Relaxed surfaces of RbCsNi12In14 (R3m)

Miller indices refer to the conventional cell with roughly a = 5.2 Å, c = 71.9 Å. A slab's termination, or an adsorbate's site, needn't be the most stable one. Unless it was free, the lattice is the bulk crystal's, which may come from another functional.

A (02-27) slab (5 Cs, 70 In, 60 Ni and 5 Rb atoms), relaxed in r2SCAN+rVV10 with the first 58 atoms held:
140
Lattice="5.2053 0 0 2.6027 48.9051 0 0 0 29.0172" pbc="T T F"
In 2.603 32.065 12.33
In 5.205 38.856 12.287
Ni 5.205 5.327 12.592
In 2.603 5.36 12.603
Ni 3.907 29.778 12.597
Ni 6.504 29.778 12.597
In 2.603 47.611 12.676
In 2.603 20.899 12.948
Ni 5.205 20.899 12.948
In 5.205 27.526 12.869
Ni 3.904 45.351 12.948
Ni 6.507 45.351 12.948
In 5.205 14.249 13.022
In 5.205 43.082 13.217
Cs 2.603 36.274 13.257
Rb 2.603 9.484 13.511
In 5.205 2.916 13.603
In 5.205 31.761 13.801
Ni 1.301 0.643 13.872
Ni 3.905 0.643 13.872
In 2.603 25.094 13.872
Ni 5.205 25.096 13.873
In 5.205 18.466 13.951
In 5.205 47.288 14.144
Ni 1.302 16.216 14.225
Ni 3.903 16.216 14.225
In 2.603 40.62 14.214
Ni 5.205 40.669 14.224
In 5.205 7.128 14.531
In 2.603 13.919 14.488
Ni 1.304 4.841 14.798
Ni 3.901 4.841 14.798
In 2.603 29.328 14.804
Ni 5.205 29.294 14.794
In 5.205 22.673 14.877
In 2.603 2.588 15.07
Ni 1.301 20.414 15.149
Ni 3.904 20.414 15.149
In 2.603 44.866 15.149
Ni 5.205 44.866 15.149
In 5.205 38.217 15.223
In 2.603 18.144 15.418
Cs 5.205 11.337 15.458
Rb 2.603 33.452 15.712
In 5.205 26.884 15.804
In 2.603 6.823 16.002
Ni 2.603 0.158 16.074
In 5.205 0.157 16.073
Ni 3.905 24.611 16.073
Ni 6.506 24.611 16.073
In 5.205 42.434 16.152
In 2.603 22.351 16.345
Ni 2.603 15.732 16.425
In 5.205 15.683 16.415
Ni 3.903 40.184 16.426
Ni 6.508 40.184 16.426
In 5.205 31.096 16.732
In 2.603 37.887 16.689
Rb 5.205 9.383 7.624
In 5.205 5.916 8.157
Ni 2.603 6.123 8.35
In 5.205 21.832 8.536
Ni 2.603 21.742 8.726
In 2.603 15.358 8.767
In 2.603 3.679 8.976
In 2.603 19.336 9.451
In 5.205 26.069 9.462
Ni 1.306 1.543 9.625
Ni 3.899 1.543 9.625
Ni 2.603 26.045 9.62
In 2.603 48.152 9.645
In 2.603 8.078 9.978
In 5.205 14.884 9.997
Ni 1.309 17.191 9.972
Ni 3.896 17.191 9.972
Rb 5.205 33.57 10.099
In 2.603 23.669 10.343
In 5.205 30.034 10.324
Ni 1.316 5.73 10.402
Ni 3.889 5.73 10.402
Ni 2.603 30.292 10.539
In 5.205 3.524 10.663
In 5.205 45.893 10.707
Cs 2.603 12.103 10.775
Ni 1.316 21.378 10.752
Ni 3.889 21.378 10.752
In 2.603 39.341 10.94
Ni 2.603 45.895 10.852
In 5.205 19.155 10.99
In 2.603 27.895 11.284
In 5.205 7.779 11.494
In 2.603 43.392 11.63
In 2.603 1.041 11.722
Ni 5.205 1.09 11.654
Ni 3.893 25.578 11.685
Ni 6.517 25.578 11.685
In 5.205 23.32 11.927
Ni 5.205 16.715 12.013
In 2.603 16.622 12.082
Ni 3.898 41.185 12.12
Ni 6.513 41.185 12.12
In 5.205 4.409 16.943
Ni 3.897 28.783 16.904
Ni 6.513 28.783 16.904
Ni 2.603 4.328 17.017
In 5.205 46.609 17.16
In 5.205 20.003 17.296
Ni 3.879 44.385 17.266
Ni 6.532 44.385 17.266
Ni 2.603 19.96 17.366
In 2.603 26.576 17.382
In 2.603 13.289 17.521
In 2.603 42.198 17.776
In 2.603 1.864 18.073
In 2.603 30.644 18.069
Rb 5.205 8.776 18.188
Ni 2.603 24.068 18.167
Ni 3.87 48.561 18.199
Ni 6.54 48.561 18.199
In 5.205 24.071 18.312
In 2.603 17.517 18.364
Ni 2.603 39.749 18.431
In 2.603 46.305 18.49
Ni 1.281 15.312 18.621
Ni 3.925 15.312 18.621
In 5.205 39.86 18.677
Cs 5.205 36.068 18.891
In 2.603 6.148 19.016
In 5.205 12.934 19.009
Ni 1.287 3.832 19.063
Ni 3.918 3.832 19.063
In 5.205 1.598 19.384
Ni 1.298 19.505 19.393
Ni 3.908 19.505 19.393
In 2.603 21.807 19.375
In 5.205 17.365 20.035
In 5.205 5.673 20.26
Ni 5.205 14.897 20.645
In 2.603 15.021 20.849
Cs 2.603 11.336 21.37

A (01-15) slab (3 Cs, 42 In, 36 Ni and 3 Rb atoms), relaxed in r2SCAN+rVV10 with the first 32 atoms held:
84
Lattice="5.2053 0 0 2.6027 25.0343 0 0 0 29.7126" pbc="T T F"
In 2.603 4.83 12.504
Ni 5.205 4.797 12.49
In 2.603 16.13 12.908
Ni 5.205 16.178 12.922
In 5.205 2.307 13.285
Ni 1.301 0.02 13.353
Ni 3.905 0.02 13.353
In 5.205 22.779 13.425
In 5.205 13.647 13.702
Rb 2.603 8.858 13.771
In 2.603 20.278 14.213
Ni 5.205 20.278 14.213
Ni 1.304 4.119 14.645
Ni 3.901 4.119 14.645
In 5.205 6.421 14.58
In 2.603 1.852 14.717
In 5.205 17.767 14.999
In 2.603 13.19 15.134
Ni 3.903 15.501 15.074
Ni 6.508 15.501 15.074
In 2.603 24.376 15.503
Ni 5.205 24.377 15.504
Cs 5.205 10.532 15.873
In 2.603 5.988 16.019
In 5.205 21.876 16.291
In 2.603 17.317 16.432
Ni 3.904 19.601 16.363
Ni 6.507 19.601 16.363
Ni 2.603 3.444 16.79
In 5.205 3.477 16.804
Ni 2.603 14.825 17.223
In 5.205 14.777 17.208
Rb 5.205 9.298 7.896
In 5.205 5.794 8.131
Ni 2.603 5.982 8.338
In 2.603 3.489 8.741
In 2.603 24.055 9.045
Ni 1.31 1.304 9.21
Ni 3.895 1.304 9.21
In 2.603 15.194 9.536
In 5.205 21.734 9.886
Ni 2.603 21.717 10.045
In 2.603 7.79 10.133
Ni 1.32 5.404 10.343
Ni 3.885 5.404 10.343
In 5.205 3.185 10.409
In 2.603 19.141 10.581
In 5.205 14.604 10.736
Ni 3.9 16.917 10.886
Ni 6.511 16.917 10.886
Ni 5.205 0.673 11.19
In 2.603 0.62 11.254
Cs 2.603 11.74 11.256
In 5.205 7.338 11.612
Ni 3.897 20.967 12.047
Ni 6.514 20.967 12.047
In 5.205 18.733 12.117
In 2.603 23.252 12.055
In 2.603 0.893 17.603
In 2.603 21.4 17.663
Ni 3.895 23.69 17.67
Ni 6.515 23.69 17.67
In 2.603 12.29 18.093
Rb 5.205 7.726 18.365
Ni 2.603 18.941 18.528
In 5.205 18.994 18.462
Ni 1.302 2.719 18.834
Ni 3.903 2.719 18.834
In 2.603 5.044 18.974
In 5.205 0.493 19.128
In 2.603 16.42 19.311
Ni 3.926 14.201 19.371
Ni 6.485 14.201 19.371
In 5.205 11.8 19.542
Ni 2.603 22.941 19.669
In 5.205 22.923 19.83
In 5.205 4.462 20.158
Ni 3.91 18.308 20.506
Ni 6.501 18.308 20.506
In 2.603 20.6 20.671
In 5.205 16.12 20.962
Ni 5.205 13.609 21.35
In 2.603 13.716 21.564
Cs 2.603 9.991 21.745

A (11-20) slab (4 Cs, 56 In, 48 Ni and 4 Rb atoms), relaxed in r2SCAN+rVV10 with the first 48 atoms held:
112
Lattice="9.0159 0 0 3.0053 23.8803 0 0 0 26.7907" pbc="T T F"
In 3.005 -0.002 12.094
In 6.011 -0.001 12.094
Ni 4.507 2.148 12.094
In 9.016 2.146 12.094
In 3.005 4.309 12.094
In 6.011 4.305 12.094
Ni 4.511 6.446 12.094
In 9.016 6.481 12.094
In 3.005 8.623 12.094
In 6.011 8.641 12.094
Rb 9.016 10.704 12.094
Cs 3.005 12.932 12.094
In 9.016 15.245 12.094
In 6.011 15.252 12.094
In 3.005 17.382 12.094
Ni 7.514 17.432 12.094
In 6.011 19.571 12.094
In 9.016 19.572 12.094
In 3.005 21.73 12.094
Ni 7.513 21.73 12.094
Ni 2.254 2.148 13.395
Ni 6.762 2.148 13.396
Ni 2.252 6.446 13.398
Ni 6.76 6.446 13.393
Ni 5.259 17.432 13.396
Ni 9.767 17.432 13.394
Ni 5.259 21.73 13.395
Ni 9.767 21.73 13.395
In 1.503 -0.001 14.697
In 7.513 -0.002 14.697
In 4.508 2.146 14.697
Ni 9.015 2.148 14.697
In 1.503 4.305 14.697
In 7.513 4.309 14.697
Ni 9.019 6.446 14.697
In 4.508 6.481 14.697
In 1.503 8.641 14.697
In 7.513 8.623 14.697
Rb 4.508 10.704 14.697
Cs 7.513 12.932 14.697
In 4.508 15.245 14.697
In 10.518 15.252 14.697
Ni 3.006 17.432 14.697
In 7.513 17.382 14.697
In 4.508 19.572 14.697
In 10.518 19.571 14.697
Ni 3.005 21.73 14.697
In 7.513 21.73 14.697
Ni 6.663 2.261 8.538
Cs 7.911 13.281 8.52
Ni 5.378 17.466 8.545
Ni 9.682 21.61 8.542
Ni 2.335 6.45 8.559
Rb 4.47 10.474 8.846
In 7.449 -0.001 9.255
In 4.66 15.168 9.339
In 4.585 19.748 9.309
In 1.535 4.17 9.351
In 7.528 4.442 9.386
In 7.536 8.451 9.413
In 1.462 8.666 9.437
In 10.571 19.438 9.401
In 4.371 2.197 9.475
In 4.645 6.404 9.471
In 7.665 17.466 9.476
In 7.387 21.666 9.477
In 1.397 0.004 9.551
Ni 8.917 2.161 9.56
Ni 9.136 6.411 9.573
In 10.744 15.449 9.55
Ni 3.203 17.503 9.572
Ni 2.916 21.725 9.561
Ni 2.219 2.139 10.775
Ni 6.733 2.146 10.81
Ni 2.292 6.427 10.83
Ni 6.783 6.435 10.811
Ni 5.305 17.449 10.829
Ni 9.795 17.448 10.805
Ni 5.232 21.747 10.778
Ni 9.744 21.731 10.81
Ni 2.225 2.146 15.981
Ni 6.727 2.139 16.016
Ni 2.275 6.435 15.979
Ni 6.799 6.427 15.96
Ni 5.287 17.448 15.985
Ni 9.813 17.449 15.962
Ni 5.236 21.731 15.981
Ni 9.74 21.747 16.012
In 5.905 0.004 17.239
Ni 4.409 2.161 17.23
Ni 4.628 6.411 17.218
In 6.236 15.449 17.24
Ni 7.711 17.503 17.219
Ni 7.424 21.725 17.23
In 8.879 2.197 17.316
In 9.153 6.404 17.32
In 3.158 17.466 17.315
In 2.879 21.666 17.314
In 6.043 4.17 17.439
In 3.02 4.442 17.405
In 3.028 8.451 17.378
In 5.97 8.666 17.353
In 6.063 19.438 17.39
In 2.941 -0.001 17.535
In 9.168 15.168 17.451
In 9.093 19.748 17.482
Rb 8.978 10.474 17.945
Ni 6.843 6.45 18.231
Ni 9.886 17.466 18.246
Ni 5.174 21.61 18.249
Ni 2.156 2.261 18.252
Cs 3.403 13.281 18.27
